Relaxed crystal structures

Y5W2O12 (C2/m), relaxed in r2SCAN:
{"group": "C2/m", "cell": {"a": 12.289, "b": 5.712, "c": 7.53, "beta": 108.05}, "sites": [["Y", "2a", 0, 0, 0], ["Y", "4i", 0.3051, 0, 0.139], ["Y", "4i", 0.3139, 0, 0.6776], ["W", "4h", 0, 0.2171, 0.5], ["O", "4i", 0.0005, 0, 0.2939], ["O", "4i", 0.4995, 0, 0.319], ["O", "8j", 0.1551, 0.2523, 0.0751], ["O", "8j", 0.1636, 0.2566, 0.5828]]}

Y4CO3 (P2/c), relaxed in r2SCAN:
{"group": "P2/c", "cell": {"a": 5.963, "b": 6.906, "c": 5.975, "beta": 109.35}, "sites": [["Y", "4g", 0.2452, 0.1206, -0.0001], ["Y", "4g", 0.246, 0.3704, 0.4949], ["C", "2e", 0, 0.131, 0.25], ["O", "2e", 0, 0.6206, 0.25], ["O", "2f", 0.5, 0.3809, 0.25], ["O", "2f", 0.5, 0.8663, 0.25]]}

Y4CO3 (Pm-3m), relaxed in r2SCAN:
{"group": "Pm-3m", "cell": {"a": 4.875}, "sites": [["Y", "1a", 0, 0, 0], ["Y", "3c", 0, 0.5, 0.5], ["C", "1b", 0.5, 0.5, 0.5], ["O", "3d", 0.5, 0, 0]]}

Y5ZrNbO12 (P1), relaxed in r2SCAN:
{"group": "P1", "cell": {"a": 6.443, "b": 6.368, "c": 6.389, "alpha": 99.1, "beta": 98.87, "gamma": 98.6}, "sites": [["Nb", "1a", -0.0011, -0.0037, 0.0024], ["Zr", "1a", 0.6782, 0.8535, 0.3908], ["Y", "1a", 0.3904, 0.6931, 0.8609], ["Y", "1a", 0.8603, 0.3863, 0.697], ["Y", "1a", 0.3145, 0.1453, 0.6078], ["Y", "1a", 0.6105, 0.3076, 0.1402], ["Y", "1a", 0.1358, 0.6114, 0.3069], ["O", "1a", 0.4385, 0.6006, 0.1868], ["O", "1a", 0.1732, 0.4333, 0.587], ["O", "1a", 0.5972, 0.1676, 0.4309], ["O", "1a", 0.5664, 0.4128, 0.8222], ["O", "1a", 0.8154, 0.5843, 0.4153], ["O", "1a", 0.4291, 0.8231, 0.5656], ["O", "1a", 0.8967, 0.0171, 0.6947], ["O", "1a", 0.6941, 0.9236, 0.0675], ["O", "1a", 0.0428, 0.6944, 0.9331], ["O", "1a", 0.0743, 0.962, 0.3082], ["O", "1a", 0.2953, 0.0767, 0.9547], ["O", "1a", 0.9543, 0.3032, 0.0705]]}
